Relaxed surfaces of InMg11Se8S4 (P1)

Miller indices refer to the conventional cell with roughly a = 11.0 Å, b = 10.8 Å, c = 14.3 Å, alpha = 122.8°, beta = 123.1°, gamma = 68.6°. A slab's termination, or an adsorbate's site, needn't be the most stable one. Unless it was free, the lattice is the bulk crystal's, which may come from another functional.

A (001) slab (2 In, 22 Mg, 8 S and 16 Se atoms), relaxed in r2SCAN with the first 22 atoms held:
48
Lattice="10.9058 0 0 4.0278 10.3203 0 0 0 24.5332" pbc="T T F"
Mg 10.413 3.273 10.137
Mg 5.634 10.19 10.11
Se 8.014 4.24 10.407
Se 5.622 7.624 10.377
S 10.26 0.809 10.458
Mg 12.003 6.832 11.325
Mg 5.474 0.096 11.447
In 4.097 3.236 11.356
Se 12.161 4.313 11.727
Se 9.665 7.826 11.695
S 3.128 0.583 11.817
Mg 9.511 0.379 12.751
Mg 7.202 3.826 12.859
Mg 5.071 7.189 12.862
Se 7.124 1.226 13.113
Se 13.533 8.1 13.1
S 5.123 4.896 13.503
Mg 11.132 3.935 14.03
Mg 2.534 0.465 14.13
Mg 8.899 7.255 14.065
S 8.882 4.831 14.43
Se 11.082 1.401 14.512
Se 4.552 4.431 7.463
Se 2.34 0.485 7.73
Mg 2.483 2.99 7.743
Se 11.051 3.851 7.71
S 8.754 7.308 7.712
Mg 10.863 6.296 7.935
Mg 8.531 9.639 7.895
Mg 4.02 6.412 8.872
Se 6.355 0.669 8.978
S 12.734 7.493 8.992
Mg 6.053 3.244 9.136
Mg 12.595 9.884 9.375
Mg 8.034 6.77 9.975
Se 6.597 8.265 14.543
Mg 6.28 0.571 15.624
In 12.554 7.457 15.574
Mg 4.125 4.083 15.706
S 10.327 8.43 15.659
Se 3.993 1.574 15.803
Se 12.594 4.939 15.879
Mg 7.709 4.038 16.445
Mg 9.876 0.509 16.533
Mg 5.32 7.383 16.544
S 14.197 8.534 17.096
Se 7.88 1.699 17.282
Se 5.715 5.138 17.44

A (001) slab (2 In, 22 Mg, 8 S and 16 Se atoms), relaxed in r2SCAN with the first 20 atoms held:
48
Lattice="10.9058 0 0 4.0278 10.3203 0 0 0 24.2719" pbc="T T F"
Mg 7.202 3.826 10.037
Mg 5.071 7.189 10.04
Se 7.124 1.226 10.292
Se 13.533 8.1 10.279
S 5.123 4.896 10.682
Mg 11.132 3.935 11.209
Mg 8.899 7.255 11.244
Mg 2.534 0.465 11.308
S 8.882 4.831 11.608
Se 11.082 1.401 11.69
Se 6.61 8.274 11.777
Mg 6.415 0.621 12.675
In 12.742 7.595 12.711
Mg 4.239 4.156 12.758
S 10.39 8.426 12.888
Se 4.07 1.601 13.058
Se 12.686 5.012 13.052
Mg 8.072 4.348 13.891
Mg 10.362 0.848 14.091
Mg 5.696 7.711 14.082
Se 7.795 4.106 7.527
Se 5.469 7.65 7.537
S 10.207 0.771 7.643
Mg 7.67 6.557 7.693
Mg 10.066 3.12 7.795
Mg 5.472 10.129 7.901
In 4.053 3.842 8.212
Se 9.588 7.872 8.734
Se 12.019 4.364 8.796
S 3.201 1.021 8.969
Mg 11.833 6.801 9.007
Mg 5.312 0.033 9.125
Mg 9.52 0.38 9.938
Se 7.992 1.778 14.242
S 3.388 8.655 14.298
Se 5.727 5.211 14.453
Mg 9.433 7.848 15.544
Mg 3.128 1.012 15.584
S 0.913 1.926 15.603
Mg 11.747 4.315 15.675
Se 9.48 5.352 15.673
Se 7.13 8.82 15.772
Mg 6.734 1.03 16.342
Mg 13.161 7.808 16.375
Mg 4.536 4.316 16.511
Se 11.141 9.02 17.041
S 4.767 2.063 17.057
Se 2.51 5.517 17.215

A (1-10) slab (4 In, 44 Mg, 16 S and 32 Se atoms), relaxed in r2SCAN with the first 32 atoms held:
96
Lattice="13.8837 0 0 2.5728 14.198 0 0 0 25.0612" pbc="T T F"
Mg 8.661 10.625 11.282
Se 5.002 13.806 11.347
Mg 13.802 0.076 11.418
Se 10.033 3.155 11.412
Mg 7.413 3.485 11.415
Se 13.789 4.939 11.406
Se 3.681 6.697 11.366
Mg 15.016 7.222 11.358
Se 7.466 8.349 11.377
Mg 11.288 5.462 11.47
Mg 4.967 8.907 11.46
Se 11.201 10.294 11.45
Se 15.24 11.999 11.475
Mg 12.708 12.39 11.494
Mg 3.765 1.816 11.554
Se 6.273 1.219 11.691
Mg 4.322 5.312 13.42
Se 7.788 11.684 13.37
S 12.425 13.777 13.409
Se 13.289 1.459 13.498
Mg 10.76 1.771 13.514
S 3.065 3.211 13.493
Mg 14.534 3.703 13.531
Se 6.867 4.945 13.472
S 10.616 6.718 13.489
Mg 8.18 7.15 13.516
Mg 11.836 8.879 13.513
S 4.217 10.194 13.499
Mg 5.418 12.408 13.459
Se 14.377 8.425 13.582
Mg 15.636 10.649 13.616
In 9.632 13.837 14.193
In 15.086 7.355 6.666
Se 13.846 4.692 7.08
Se 7.593 8.348 7.146
Se 15.18 11.957 7.184
Se 6.273 1.21 7.281
S 9.989 3.09 7.337
S 3.812 6.594 7.264
S 11.312 10.21 7.35
S 5.017 13.783 7.311
Mg 5.143 8.467 7.646
Mg 12.753 12.038 7.627
Mg 3.822 1.46 7.727
Mg 11.499 4.988 7.668
Mg 8.979 10.337 7.731
Mg 2.698 13.926 7.746
Mg 7.61 3.233 7.805
Mg 14.447 3.642 9.243
Mg 4.365 5.377 9.206
Mg 8.078 6.988 9.242
Mg 5.694 12.443 9.212
In 10.711 1.783 9.287
Se 10.648 6.707 9.333
Mg 12.018 8.943 9.304
Se 4.387 10.234 9.341
Mg 15.696 10.569 9.298
S 8.137 11.993 9.308
S 13.184 1.384 9.379
S 6.841 4.833 9.416
S 14.398 8.536 9.436
Se 11.949 13.745 9.377
Se 3.091 3.137 9.452
Mg 9.324 14.159 9.459
Se 9.96 3.222 15.5
S 13.734 4.985 15.504
Mg 11.288 5.447 15.52
S 7.491 8.498 15.526
In 5.003 8.921 15.527
Se 11.255 10.341 15.536
Mg 12.628 12.574 15.548
Se 4.935 13.875 15.523
Mg 13.692 0.033 15.645
Mg 3.593 2 15.635
Se 3.691 6.662 15.579
Mg 8.694 10.753 15.579
S 15.096 12.028 15.591
Mg 7.407 3.691 15.722
Mg 14.975 7.098 15.712
S 5.956 1.807 16.012
Mg 9.483 14.057 17.102
Mg 14.357 3.386 17.202
Mg 1.914 10.419 17.212
Mg 5.807 12.255 17.213
Mg 10.691 1.565 17.265
Mg 4.533 4.96 17.346
Mg 8.27 6.969 17.266
Mg 12.08 8.708 17.26
Se 10.702 6.689 17.682
Se 4.407 10.18 17.701
Se 11.916 13.749 17.708
Se 13.106 1.316 17.772
Se 2.86 3.201 17.795
Se 14.489 8.413 17.847
Se 8.18 11.972 17.759
Se 6.939 5.012 17.901

A (01-1) slab (4 In, 44 Mg, 16 S and 32 Se atoms), relaxed in r2SCAN with the first 53 atoms held:
96
Lattice="11.0784 0 0 -3.9124 11.8914 0 0 0 32.784" pbc="T T F"
Mg -1.694 6.208 11.389
S 3.749 9.34 11.412
Mg 5.281 4.815 11.733
S -0.148 8.132 11.844
Se 6.933 6.796 12.082
Mg 1.36 3.466 12.281
Mg 8.498 2.179 12.599
Se 2.927 5.488 12.63
Se -1.014 4.217 12.942
Mg 4.436 0.972 12.968
Se 6.102 2.888 13.262
Mg -3.321 11.551 13.414
S 2.144 1.569 13.675
In 3.831 10.195 13.761
S 9.3 0.249 14.074
Mg -0.164 8.754 14.218
Se 1.404 10.868 14.431
Mg 7.012 7.497 14.542
Se -2.543 9.55 14.821
Mg 2.851 6.185 15.101
Se 4.588 8.199 15.257
Mg -1.042 5.024 15.414
Mg 6.098 3.76 15.677
Se 0.562 6.985 15.908
Mg 2.233 2.343 16.024
S 7.685 5.624 15.97
S 3.772 4.261 16.337
Mg 9.254 1.004 16.447
Se -0.185 2.947 16.699
Mg 1.5 11.659 16.927
Se 6.929 1.807 17.119
Mg -2.558 10.235 17.293
Se 2.971 0.356 17.51
Mg 4.628 9.044 17.736
Se 6.199 11.054 17.977
Mg 7.629 6.3 18.34
S 2.511 9.989 18.28
Mg 3.803 4.817 18.729
S -2.232 8.331 18.702
In 0.592 7.885 18.833
Se 5.234 6.919 19.073
Mg -0.245 3.47 19.212
Se 1.496 5.187 19.618
Mg 6.985 2.229 19.663
Se 8.482 4.318 19.823
Mg 2.91 1.042 19.986
Se 4.608 2.936 20.289
Mg 6.081 11.587 20.48
S 0.548 1.589 20.689
Mg 2.271 10.348 20.666
Mg -1.832 8.956 21.011
S 7.729 0.381 21.122
Se -0.18 10.937 21.36
In 7.307 1.928 7.412
Se 3.069 10.956 7.443
Mg 1.394 9.178 7.707
Se -1.057 9.497 7.831
Se 6.118 8.156 8.139
Mg 8.54 7.517 8.179
Mg 4.691 6.189 8.528
Se 2.225 6.888 8.649
Mg 0.504 5.073 8.903
S -1.777 5.456 9.067
S 5.307 4.069 9.369
Mg 3.827 2.263 9.567
Se 1.356 2.794 9.677
Mg -0.266 0.848 9.896
Mg 3.109 11.263 9.936
Se 8.446 1.484 10.12
Mg -0.938 9.963 10.345
Se 4.565 0.096 10.567
Mg 6.063 8.726 10.637
Se -3.344 10.68 10.987
Mg 2.125 7.482 11.253
Mg 5.213 7.557 21.526
Mg 1.364 6.13 22.044
Se 6.878 9.524 21.951
Se 2.851 8.274 22.128
Mg 8.433 4.832 22.315
Se -1.123 7.026 22.64
Mg 4.525 3.733 22.845
S 6.158 5.712 22.808
In 0.689 2.469 23.183
S 2.233 4.395 23.414
Mg 7.794 1.135 23.58
Mg 7.442 7.494 23.721
Se 9.391 3.148 23.877
Mg 0.017 11.863 23.956
Se 5.488 1.911 24.206
Mg 2.877 9.596 24.359
Se 1.538 0.575 24.643
Mg 7.021 10.582 24.582
Mg -0.947 8.515 24.867
Se 4.645 11.119 25.065
S 0.774 9.972 25.301
S 7.931 8.605 25.68

A (01-1) slab (4 In, 44 Mg, 16 S and 32 Se atoms), relaxed in r2SCAN with the first 53 atoms held:
96
Lattice="11.0784 0 0 -3.9124 11.8914 0 0 0 32.784" pbc="T T F"
Mg -1.694 6.208 11.389
S 3.749 9.34 11.412
Mg 5.281 4.815 11.733
S -0.148 8.132 11.844
Se 6.933 6.796 12.082
Mg 1.36 3.466 12.281
Mg 8.498 2.179 12.599
Se 2.927 5.488 12.63
Se -1.014 4.217 12.942
Mg 4.436 0.972 12.968
Se 6.102 2.888 13.262
Mg -3.321 11.551 13.414
S 2.144 1.569 13.675
In 3.831 10.195 13.761
S 9.3 0.249 14.074
Mg -0.164 8.754 14.218
Se 1.404 10.868 14.431
Mg 7.012 7.497 14.542
Se -2.543 9.55 14.821
Mg 2.851 6.185 15.101
Se 4.588 8.199 15.257
Mg -1.042 5.024 15.414
Mg 6.098 3.76 15.677
Se 0.562 6.985 15.908
Mg 2.233 2.343 16.024
S 7.685 5.624 15.97
S 3.772 4.261 16.337
Mg 9.254 1.004 16.447
Se -0.185 2.947 16.699
Mg 1.5 11.659 16.927
Se 6.929 1.807 17.119
Mg -2.558 10.235 17.293
Se 2.971 0.356 17.51
Mg 4.628 9.044 17.736
Se 6.199 11.054 17.977
Mg 7.629 6.3 18.34
S 2.511 9.989 18.28
Mg 3.803 4.817 18.729
S -2.232 8.331 18.702
In 0.592 7.885 18.833
Se 5.234 6.919 19.073
Mg -0.245 3.47 19.212
Se 1.496 5.187 19.618
Mg 6.985 2.229 19.663
Se 8.482 4.318 19.823
Mg 2.91 1.042 19.986
Se 4.608 2.936 20.289
Mg 6.081 11.587 20.48
S 0.548 1.589 20.689
Mg 2.271 10.348 20.666
Mg -1.832 8.956 21.011
S 7.729 0.381 21.122
Se -0.18 10.937 21.36
In 4.473 0.253 7.021
Se 2.883 10.767 7.384
Mg 1.398 8.86 7.768
Se -1.001 9.515 7.841
Mg 8.491 7.578 8.204
Se 6.077 8.221 8.158
Mg 4.753 6.172 8.553
Se 2.243 6.7 8.724
Mg 0.465 4.928 8.949
S -1.771 5.534 9.057
Mg 3.912 2.223 9.245
S 5.337 4.101 9.419
Se 1.407 2.732 9.73
Mg 10.763 0.875 9.932
Mg 3.111 11.334 9.889
Se 8.431 1.512 10.141
Mg -0.912 10 10.393
Se 4.577 0.111 10.58
Mg 6.069 8.749 10.672
Se -3.328 10.687 10.986
Mg 2.13 7.47 11.276
Mg 5.214 7.556 21.524
Mg 1.362 6.13 22.047
Se 6.879 9.524 21.952
Se 2.851 8.273 22.127
Mg 8.431 4.829 22.313
Se -1.123 7.025 22.639
Mg 4.526 3.731 22.841
S 6.158 5.712 22.81
In 0.688 2.466 23.181
S 2.233 4.392 23.411
Mg 7.797 1.135 23.579
Mg 7.441 7.494 23.722
Se 9.392 3.149 23.878
Mg 0.018 11.861 23.958
Se 5.49 1.911 24.205
Mg 2.878 9.595 24.358
Se 1.539 0.575 24.643
Mg 7.024 10.582 24.581
Mg -0.947 8.513 24.865
Se 4.646 11.118 25.065
S 0.775 9.969 25.299
S 7.932 8.605 25.68

A (10-1) slab (4 In, 44 Mg, 16 S and 32 Se atoms), relaxed in r2SCAN with the first 52 atoms held:
96
Lattice="10.9058 0 0 3.7858 11.919 0 0 0 32.8789" pbc="T T F"
Mg 8.024 11.429 11.361
Se 9.513 9.372 11.579
Mg 11.132 1.012 11.798
Se 5.566 10.807 12.02
Mg 7.202 2.124 12.182
In 4.097 3.737 12.264
S 8.882 0.279 12.45
Mg 10.413 4.832 12.8
S 5.123 1.096 12.891
Se 1.256 2.955 13.093
Mg 6.379 6.185 13.329
Se 8.014 4.187 13.57
Mg 2.439 7.654 13.761
Mg 9.482 8.757 14.054
Se 4.069 5.867 14.306
Se 11.031 6.757 14.417
In 5.622 10.054 14.514
S 7.194 8.115 14.798
Mg 12.685 11.531 14.808
Mg 5.071 0.735 15.245
S 3.27 9.55 15.197
Se 10.396 10.624 15.518
Mg 1.097 2.283 15.553
Se 2.627 0.142 15.976
Mg 8.031 3.518 16.057
Se 9.665 1.536 16.306
Mg 4.011 4.816 16.573
Se 5.622 2.82 16.665
Mg 11.105 5.951 16.869
S 1.753 4.04 17.153
Mg 7.27 7.323 17.2
S 8.781 5.388 17.506
Mg 3.323 8.707 17.577
Se 4.916 6.748 18.008
Mg 10.347 10.016 17.998
Se 11.884 7.954 18.312
Mg 6.419 11.308 18.489
Se 7.99 9.283 18.693
Mg 9.502 0.694 18.769
S 7.156 0.155 19.06
Mg 5.634 2.005 19.114
Se 4.031 10.629 19.111
Mg 1.848 3.198 19.471
S 3.382 1.301 19.826
Mg 8.786 4.608 19.851
Se 10.369 2.641 20.245
Mg 4.979 6.063 20.471
Se 6.453 3.959 20.652
Mg 12.052 7.174 20.763
Se 2.635 5.117 20.982
Mg 8.04 8.676 21.201
Se 9.594 6.553 21.422
Se 12.46 7.168 6.847
Mg 10.853 8.792 7.418
S 8.574 8.295 7.763
Mg 7.088 10.054 8.082
S 4.802 9.574 8.176
Mg 14.294 11.396 8.35
Se 11.817 10.978 8.532
S 3.433 4.629 8.615
Mg 6.453 0.949 8.694
Se 4.043 0.437 8.927
Mg 12.701 6.376 9.155
Se 11.223 1.728 9.269
Mg 9.667 3.684 9.391
Mg 2.756 2.635 9.653
Se 7.245 3.075 9.69
Mg 5.373 4.886 9.901
Mg 8.837 7.439 9.997
S 10.491 5.632 10.409
Mg 4.757 8.822 10.468
Se 6.457 6.948 10.877
Mg 11.891 10.232 11.093
Se 13.34 8.126 11.203
Mg 4.172 9.778 21.6
S 5.778 7.956 21.84
In 11.369 11.367 21.805
Mg 3.407 0.786 22.113
S 12.805 9.04 22.185
Se 8.805 10.643 22.638
Mg 10.365 2.021 22.794
Se 4.864 11.893 22.888
Mg 6.455 3.223 23.279
Se 8.087 1.273 23.64
Mg 2.617 4.38 23.604
In 9.582 5.623 23.958
Se 4.049 2.215 24.072
S 11.207 3.813 24.158
Mg 5.808 7.261 24.276
Mg 12.731 7.846 24.291
S 7.231 5.236 24.47
Mg 6.569 11.645 24.738
Mg 8.855 9.219 24.791
Se 3.578 6.295 24.985
Se 10.532 7.546 25.469
Se 6.613 9.374 25.779
